Relaxed point defects in SbSr3BO3 (P63/mmc)

Each is one defect in a periodic cell, named by the atoms that it adds and removes. Nearby atoms may have rearranged, and its site needn't be the most stable one. Unless it was free, the lattice is the bulk crystal's, which may come from another functional.

One O vacancy (B8O23Sb8Sr24, charge +2), loosely relaxed in r2SCAN:
63
Lattice="10.69 0 0 5.345 9.2578 0 0 0 13.6701" pbc="T T T"
Sb 8.055 4.642 0.046
Sb 10.684 0.03 0.062
Sb 13.325 4.641 0.05
Sr 2.742 1.493 1.444
Sr 7.946 1.499 1.447
Sr 5.339 6.139 1.41
Sr 10.685 6.338 1.366
Sr 5.346 -0.001 3.414
O 4.14 2.362 3.42
O 6.545 2.363 3.42
O 9.426 2.625 3.412
O 11.946 2.582 3.415
B 10.686 2.669 3.405
B 5.342 3.046 3.42
O 5.342 4.442 3.42
Sr 2.854 4.672 3.417
Sr 7.83 4.677 3.418
O 9.238 6.935 3.418
O 12.137 6.946 3.42
O 6.825 6.976 3.419
O 14.55 6.977 3.419
B 8.041 7.659 3.419
B 13.337 7.664 3.42
Sr 5.352 8.955 3.419
O 8.044 9.046 3.421
O 13.341 9.053 3.421
Sr 2.738 1.494 5.393
Sr 7.95 1.501 5.391
Sr 5.341 6.142 5.43
Sr 10.683 6.339 5.472
Sb 10.692 0.038 6.78
Sb 8.054 4.639 6.787
Sb 13.323 4.631 6.788
Sb 5.341 0.047 6.862
Sr 5.351 3.11 8.38
Sr 10.691 3.097 8.358
Sr 8.011 7.737 8.376
Sr 13.38 7.741 8.377
Sr 5.346 0.02 10.26
Sr 10.69 0.043 10.253
O 2.672 0.178 10.252
O 8.022 0.178 10.253
B 2.673 1.564 10.253
B 8.021 1.564 10.254
O 1.472 2.253 10.253
O 3.872 2.258 10.254
O 6.822 2.257 10.255
O 9.222 2.253 10.254
Sr 8.037 4.637 10.251
Sr 13.344 4.637 10.257
O 5.349 4.811 10.256
O 10.692 4.806 10.253
B 5.349 6.195 10.255
B 10.693 6.191 10.253
O 4.15 6.888 10.255
O 6.546 6.89 10.254
O 9.493 6.884 10.253
O 11.894 6.884 10.253
Sr 5.347 3.11 12.13
Sr 10.691 3.101 12.149
Sr 8.012 7.743 12.131
Sr 13.376 7.744 12.13
Sb 5.347 0.045 13.639

One B vacancy (B7O24Sb8Sr24, charge -3), loosely relaxed in r2SCAN:
63
Lattice="10.69 0 0 5.345 9.2578 0 0 0 13.6701" pbc="T T T"
Sr 2.667 1.538 1.588
Sr 8.009 1.536 1.583
Sr 10.686 6.167 1.591
Sr 5.342 6.169 1.655
Sr 10.688 0.391 3.417
O 1.48 2.228 3.417
O 9.198 2.224 3.418
O 4.171 2.367 3.419
O 6.514 2.366 3.421
B 5.343 3.081 3.42
Sr 8.353 4.43 3.414
Sr 13.028 4.436 3.417
O 5.344 4.457 3.42
O 10.687 4.795 3.42
O 6.827 7.028 3.42
O 14.548 7.024 3.42
O 9.224 7.058 3.42
O 12.151 7.059 3.419
B 8.019 7.715 3.419
B 13.357 7.714 3.419
O 8.055 9.087 3.418
O 13.326 9.087 3.418
Sr 10.688 9.255 3.405
Sr 2.663 1.542 5.248
Sr 5.34 6.173 5.185
Sr 10.687 6.168 5.248
Sr 8.012 1.538 5.255
Sb 5.345 -0.001 6.886
Sb 2.695 4.644 6.907
Sb 7.997 4.642 6.888
Sb 5.343 9.231 6.882
Sr 5.354 3.097 8.332
Sr 10.696 3.082 8.322
Sr 8.01 7.712 8.329
Sr 13.385 7.716 8.329
Sr 5.345 0.003 10.263
Sr 10.689 0.003 10.254
O 2.676 0.161 10.252
O 8.018 0.161 10.253
B 2.675 1.546 10.253
B 8.019 1.545 10.253
O 1.476 2.238 10.253
O 3.875 2.238 10.253
O 6.82 2.237 10.253
O 9.219 2.238 10.253
Sr 2.672 4.628 10.264
Sr 8.018 4.628 10.257
O 5.347 4.79 10.253
O 10.693 4.791 10.252
B 5.347 6.174 10.254
B 10.693 6.175 10.252
O 4.148 6.866 10.254
O 6.547 6.867 10.254
O 9.494 6.868 10.252
O 11.892 6.869 10.252
Sr 5.35 3.101 12.175
Sr 10.694 3.091 12.184
Sr 8.013 7.72 12.177
Sr 13.378 7.72 12.177
Sb 2.696 4.643 13.601
Sb 7.997 4.638 13.62
Sb 5.343 9.233 13.626
Sb 10.689 9.255 13.631

One interstitial O atom (B8O25Sb8Sr24, charge -2), loosely relaxed in r2SCAN:
65
Lattice="10.69 0 0 5.345 9.2578 0 0 0 13.6701" pbc="T T T"
O 5.319 3.046 1.446
Sr 7.802 1.639 1.498
Sr 2.898 1.652 1.501
Sr 5.337 5.912 1.488
Sr 10.686 6.145 1.565
B 5.335 3.057 2.944
Sr 5.348 9.241 3.282
Sr 5.342 0.058 3.434
O 9.487 2.371 3.379
O 11.888 2.375 3.383
B 10.687 3.061 3.403
Sr 2.732 4.564 3.437
Sr 7.954 4.566 3.435
O 6.815 6.997 3.38
O 14.557 6.997 3.381
B 8.012 7.692 3.402
B 13.36 7.691 3.401
O 8.021 9.075 3.381
O 13.354 9.074 3.379
O 4.114 2.355 3.476
O 6.566 2.36 3.455
O 10.684 4.446 3.456
O 5.345 4.47 3.455
O 9.21 6.999 3.456
O 12.16 6.999 3.456
Sr 2.691 1.532 5.26
Sr 7.991 1.531 5.253
Sr 5.34 6.123 5.259
Sr 10.686 6.146 5.308
Sb 5.344 9.238 6.816
Sb 2.671 4.609 6.871
Sb 8.015 4.608 6.869
Sb 10.689 9.235 6.872
Sr 5.346 3.067 8.445
Sr 10.692 3.079 8.36
Sr 8.028 7.692 8.365
Sr 13.357 7.691 8.363
O 2.673 0.143 10.25
O 8.023 0.143 10.248
O 1.475 2.218 10.248
O 9.221 2.219 10.248
O 10.691 4.77 10.234
B 10.693 6.156 10.241
O 9.492 6.848 10.235
O 11.893 6.85 10.238
O 4.149 6.851 10.247
O 6.548 6.85 10.247
Sr 5.345 0.007 10.311
B 2.679 1.529 10.277
B 8.017 1.529 10.273
O 3.876 2.218 10.331
O 6.82 2.215 10.321
Sr 2.699 4.598 10.311
Sr 7.989 4.598 10.311
O 5.346 4.774 10.314
B 5.348 6.155 10.27
Sr 5.348 9.238 10.251
Sr 10.692 3.069 12.167
Sr 8.015 7.698 12.163
Sr 13.368 7.697 12.166
Sr 5.339 3.063 12.599
Sb 8.156 4.691 13.626
Sb 13.21 4.705 13.623
Sb 10.694 9.055 13.621
Sb 5.348 9.243 13.637

One interstitial Sr atom (B8O24Sb8Sr25, charge +2), relaxed in r2SCAN:
65
Lattice="10.69 0 0 5.345 9.2578 0 0 0 13.6701" pbc="T T T"
Sb 5.337 0.079 0.007
Sb 2.74 4.573 0.01
Sb 7.939 4.576 0.015
Sr 5.343 3.081 1.174
Sr 10.677 6.159 1.531
Sr 2.424 1.391 1.569
Sr 8.243 1.39 1.57
Sr 5.334 6.436 1.573
O 10.681 4.458 3.406
O 9.207 7.012 3.408
O 12.152 7.009 3.409
O 4.144 2.386 3.473
O 6.523 2.386 3.474
O 9.483 2.376 3.471
O 11.874 2.375 3.468
B 10.68 3.074 3.454
O 5.334 4.445 3.477
Sr 8.054 4.644 3.485
Sr 13.309 4.643 3.484
O 6.806 7.014 3.473
O 14.553 7.016 3.47
B 8.008 7.702 3.455
B 13.35 7.701 3.454
O 7.998 9.086 3.469
O 13.357 9.086 3.468
Sr 10.681 9.195 3.477
Sr 16.025 9.245 3.609
B 5.333 3.072 3.656
Sr 2.654 1.528 5.385
Sr 8.014 1.526 5.385
Sr 5.332 6.168 5.384
Sr 10.68 6.159 5.353
Sb 8.025 4.628 6.813
Sb 13.338 4.627 6.809
Sb 10.679 9.228 6.807
Sb 16.026 9.248 6.874
Sr 5.339 3.074 8.189
Sr 10.685 3.072 8.317
Sr 8.009 7.71 8.318
Sr 13.36 7.709 8.317
O 3.853 2.22 10.075
O 6.828 2.221 10.078
O 5.341 4.795 10.078
O 2.666 0.147 10.232
O 8.013 0.147 10.231
B 2.655 1.528 10.177
B 8.024 1.529 10.177
O 1.464 2.228 10.23
O 9.217 2.227 10.23
Sr 8.035 4.633 10.161
Sr 13.331 4.633 10.156
O 10.685 4.78 10.243
B 5.34 6.177 10.177
B 10.685 6.164 10.24
O 4.138 6.859 10.231
O 6.542 6.86 10.231
O 9.486 6.857 10.243
O 11.884 6.856 10.242
Sr 10.683 9.221 10.156
Sr 16.028 9.249 10.226
Sr 5.338 3.076 11.746
Sr 10.686 3.075 12.095
Sr 8.01 7.711 12.097
Sr 13.361 7.711 12.096
Sb 16.024 9.247 13.635

One interstitial B atom (B9O24Sb8Sr24, charge +3), loosely relaxed in r2SCAN:
65
Lattice="10.69 0 0 5.345 9.2578 0 0 0 13.6701" pbc="T T T"
Sb 5.587 0.493 0.029
B 6.653 2.321 0.029
Sb 7.733 4.143 0.026
Sb 5.432 9.185 0.065
Sr 2.624 1.603 1.628
Sr 5.252 6.131 1.629
Sr 10.795 6.087 1.683
Sr 8.378 1.303 1.895
O 9.242 6.985 3.317
O 6.849 6.975 3.441
B 8.045 7.677 3.399
O 8.054 9.064 3.432
O 4.195 2.341 3.457
O 6.602 2.333 3.521
O 11.939 2.382 3.513
B 5.402 3.028 3.474
O 5.395 4.415 3.454
O 10.707 4.445 3.45
Sr 2.73 4.574 3.523
O 14.58 6.948 3.514
O 12.178 6.983 3.457
Sr 5.369 0.017 3.577
B 10.74 3.065 3.553
Sr 7.998 4.566 3.563
B 13.39 7.646 3.556
Sr 5.473 9.159 3.629
O 9.555 2.368 3.657
O 13.401 9.02 3.658
Sr 2.688 1.53 5.411
Sr 5.35 6.122 5.412
Sr 10.677 6.157 5.379
Sr 8.031 1.51 5.501
Sb 13.304 4.636 6.819
Sb 10.649 9.223 6.848
Sb 8.011 4.636 6.862
Sb 5.363 9.226 6.894
Sr 5.288 3.108 8.213
Sr 10.631 3.087 8.303
Sr 7.992 7.707 8.344
Sr 13.315 7.737 8.304
O 3.763 2.244 10.057
Sr 7.953 4.596 10.138
Sr 13.191 4.711 10.077
O 5.265 4.85 10.055
Sr 5.32 0.044 10.161
Sr 10.591 0.036 10.191
B 2.579 1.547 10.165
B 7.918 1.582 10.24
O 1.38 2.23 10.208
O 6.718 2.277 10.2
B 5.276 6.224 10.161
O 4.085 6.921 10.207
O 2.612 0.168 10.269
O 7.924 0.194 10.259
O 9.125 2.268 10.254
O 10.611 4.804 10.287
B 10.622 6.191 10.326
O 6.488 6.887 10.26
O 11.817 6.893 10.281
O 9.426 6.883 10.419
Sr 4.943 3.308 11.815
Sr 7.861 7.778 12.034
Sr 10.691 3.015 12.087
Sr 13.407 7.735 12.089
Sb 13.233 4.688 13.653

O in place of one Sb atom (B8O25Sb7Sr24, charge +1), relaxed in r2SCAN:
64
Lattice="10.69 0 0 5.345 9.2578 0 0 0 13.6701" pbc="T T T"
O 10.686 0.847 0.84
Sr 8.305 1.538 1.449
Sr 2.379 1.535 1.457
Sr 10.685 6.185 1.534
Sr 5.344 6.069 1.566
Sr 10.69 0.04 3.257
Sr 5.341 0.066 3.311
O 6.804 7.028 3.329
O 14.571 7.028 3.333
O 7.99 9.108 3.33
O 13.386 9.108 3.325
O 4.137 2.393 3.374
O 6.55 2.393 3.375
B 5.343 3.071 3.379
O 5.343 4.466 3.395
O 10.688 4.5 3.419
Sr 2.669 4.607 3.434
Sr 8.021 4.611 3.436
O 9.205 7.037 3.392
O 12.17 7.038 3.39
B 8.007 7.724 3.355
B 13.369 7.724 3.352
O 9.486 2.43 3.49
O 11.886 2.43 3.494
B 10.686 3.116 3.475
Sr 2.69 1.52 5.287
Sr 8.002 1.519 5.293
Sr 5.346 6.2 5.282
Sr 10.684 6.228 5.296
Sb 2.672 4.62 6.829
Sb 8.019 4.62 6.83
Sb 5.344 9.246 6.836
Sb 10.691 9.255 6.802
Sr 5.347 3.091 8.311
Sr 8.027 7.678 8.311
Sr 13.354 7.682 8.315
Sr 10.69 3.079 8.353
Sr 5.345 9.23 10.128
Sr 5.349 0.023 10.172
O 3.86 2.206 10.225
O 6.835 2.207 10.23
Sr 2.678 4.571 10.226
Sr 8.015 4.571 10.231
O 5.347 4.78 10.249
B 10.693 6.119 10.222
O 9.498 6.818 10.202
O 11.888 6.818 10.197
O 2.663 0.118 10.29
O 8.033 0.12 10.289
B 2.667 1.506 10.285
B 8.028 1.508 10.285
O 1.455 2.179 10.348
O 9.24 2.18 10.346
O 10.692 4.738 10.28
B 5.348 6.161 10.294
O 4.153 6.869 10.321
O 6.543 6.869 10.321
Sr 5.346 3.054 12.145
Sr 8.181 7.626 12.074
Sr 13.203 7.627 12.064
Sr 10.691 3.035 12.236
Sb 5.344 0 13.609
Sb 2.685 4.652 13.654
Sb 8.006 4.654 13.657

Sb in place of one O atom (B8O23Sb9Sr24, charge -1), loosely relaxed in r2SCAN:
64
Lattice="10.69 0 0 5.345 9.2578 0 0 0 13.6701" pbc="T T T"
Sb 5.345 9.221 0.016
Sr 10.704 6.647 1.325
Sr 5.346 6.2 1.451
Sr 2.539 1.584 1.602
Sr 8.155 1.581 1.606
Sb 10.693 3.731 1.745
Sr 2.729 4.634 3.35
Sr 7.964 4.631 3.34
Sr 5.346 0.086 3.426
B 5.344 3.077 3.43
O 5.346 4.461 3.384
O 9.255 6.956 3.427
O 12.122 6.958 3.428
O 4.14 2.389 3.459
O 6.544 2.385 3.463
B 10.684 2.532 3.522
O 6.854 6.964 3.476
O 14.524 6.961 3.487
B 8.059 7.66 3.452
B 13.321 7.659 3.461
O 8.075 9.036 3.453
O 13.307 9.034 3.465
Sr 5.345 9.041 3.59
O 1.186 2.04 3.921
O 9.485 2.037 3.9
Sr 10.686 6.223 5.339
Sr 5.344 6.082 5.358
Sr 2.75 1.464 5.499
Sr 7.937 1.462 5.502
Sb 8.049 4.639 6.802
Sb 13.337 4.634 6.8
Sb 5.349 9.175 6.939
Sb 10.69 9.196 6.894
Sr 5.351 3.131 8.352
Sr 10.699 3.114 8.375
Sr 8.012 7.722 8.39
Sr 13.38 7.723 8.384
O 5.35 4.854 10.111
O 2.68 0.214 10.242
O 8.021 0.216 10.237
B 2.675 1.599 10.24
B 8.025 1.6 10.236
O 3.873 2.291 10.205
O 6.827 2.292 10.203
Sr 8.02 4.683 10.247
Sr 13.367 4.682 10.235
O 10.696 4.843 10.228
B 5.35 6.234 10.199
O 4.152 6.928 10.222
O 6.547 6.928 10.231
Sr 5.348 0.062 10.291
Sr 10.695 0.054 10.29
O 1.474 2.287 10.265
O 9.227 2.288 10.262
B 10.696 6.227 10.254
O 9.499 6.923 10.266
O 11.893 6.923 10.265
Sr 5.353 3.214 12.125
Sr 13.406 7.796 12.147
Sr 10.689 3.174 12.213
Sr 7.983 7.789 12.153
Sb 2.864 4.828 13.53
Sb 7.83 4.827 13.519
Sb 5.341 0.266 13.652

Sb in place of one B atom (B7O24Sb9Sr24, charge +2), loosely relaxed in r2SCAN:
64
Lattice="10.69 0 0 5.345 9.2578 0 0 0 13.6701" pbc="T T T"
Sr 2.638 1.567 1.539
Sr 8.058 1.57 1.543
Sr 10.695 6.124 1.528
Sr 5.346 6.165 1.46
Sr 5.347 -0.001 3.241
B 8.02 7.712 3.349
O 4.154 2.395 3.356
O 6.534 2.389 3.358
B 5.345 3.087 3.355
O 5.348 4.474 3.367
Sr 2.693 4.639 3.358
Sr 8.005 4.642 3.369
O 6.816 7.02 3.36
O 9.215 7.027 3.352
O 12.166 7.034 3.352
O 14.564 7.016 3.365
B 13.364 7.714 3.352
O 8.031 9.09 3.352
O 13.362 9.092 3.356
Sr 5.35 9.232 3.371
O 1.382 2.271 3.629
O 9.302 2.29 3.628
O 10.691 4.687 3.623
Sb 10.693 3.09 4.709
Sr 5.341 6.166 5.199
Sr 2.887 1.416 5.315
Sr 7.808 1.423 5.315
Sr 10.688 6.42 5.315
Sb 10.697 0.037 6.754
Sb 8.05 4.625 6.761
Sb 13.321 4.609 6.754
Sb 10.683 9.251 6.922
Sr 5.347 3.064 8.371
Sr 10.693 3.089 8.36
Sr 8.047 7.731 8.37
Sr 13.341 7.726 8.37
O 2.668 0.16 10.231
O 8.019 0.159 10.23
B 2.669 1.545 10.23
B 8.018 1.544 10.23
O 1.469 2.237 10.222
O 3.867 2.24 10.232
O 6.82 2.24 10.234
O 9.218 2.236 10.22
Sr 8.021 4.621 10.247
Sr 13.355 4.622 10.249
O 5.345 4.788 10.197
O 10.688 4.784 10.223
B 5.345 6.173 10.197
B 10.688 6.169 10.229
O 4.146 6.867 10.191
O 6.545 6.865 10.19
O 9.488 6.86 10.23
O 11.889 6.859 10.229
Sr 5.344 0.004 10.272
Sr 10.686 0.007 10.254
Sr 5.34 3.094 12.129
Sr 10.688 3.091 12.127
Sr 8.011 7.707 12.12
Sr 13.359 7.706 12.12
Sb 10.69 0.005 13.636
Sb 8.022 4.629 13.636
Sb 13.36 4.629 13.637
Sb 10.692 9.256 13.635

B in place of one Sb atom (B9O24Sb7Sr24, charge -2), relaxed in r2SCAN:
64
Lattice="10.69 0 0 5.345 9.2578 0 0 0 13.6701" pbc="T T T"
Sb 13.362 4.631 -0.001
Sr 2.482 1.432 1.388
Sr 8.205 1.432 1.384
Sr 5.344 6.388 1.383
Sr 10.682 6.163 1.471
Sr 16.03 9.257 3.247
Sr 5.342 0.054 3.349
Sr 2.718 4.599 3.346
Sr 7.963 4.598 3.347
O 4.139 2.389 3.401
O 6.541 2.388 3.409
O 9.486 2.395 3.404
O 11.886 2.397 3.402
B 5.34 3.083 3.402
B 10.685 3.088 3.394
O 5.339 4.47 3.411
O 10.683 4.472 3.388
O 6.818 7.018 3.406
O 9.215 7.016 3.387
O 12.155 7.017 3.382
O 14.551 7.017 3.408
B 8.017 7.711 3.396
B 13.353 7.711 3.396
O 8.019 9.095 3.404
O 13.351 9.095 3.406
Sr 2.65 1.531 5.269
Sr 8.03 1.532 5.273
Sr 5.34 6.192 5.275
Sr 10.682 6.169 5.272
Sb 0 0 6.83
Sb 5.345 0.001 6.83
Sb 2.674 4.63 6.828
Sb 8.017 4.631 6.826
Sr 5.352 3.091 8.393
Sr 10.694 3.067 8.388
Sr 8.004 7.729 8.388
Sr 13.386 7.73 8.391
O 2.683 0.166 10.254
O 8.016 0.165 10.257
B 2.68 1.55 10.264
B 8.019 1.55 10.265
O 1.483 2.244 10.252
O 3.879 2.243 10.279
O 6.821 2.244 10.274
O 9.218 2.242 10.254
Sr 8.071 4.662 10.313
Sr 13.318 4.661 10.315
O 5.352 4.788 10.272
O 10.695 4.79 10.251
B 5.349 6.172 10.266
B 10.695 6.177 10.26
O 4.149 6.864 10.258
O 6.548 6.865 10.256
O 9.494 6.872 10.253
O 11.896 6.871 10.26
Sr 10.693 9.208 10.311
Sr 0.005 0.003 10.413
Sr 5.353 3.098 12.187
Sr 10.691 2.871 12.276
Sr 7.828 7.828 12.275
Sr 13.555 7.828 12.275
B 0 0.002 13.667
Sb 5.345 0 13.667
Sb 8.018 4.631 13.667
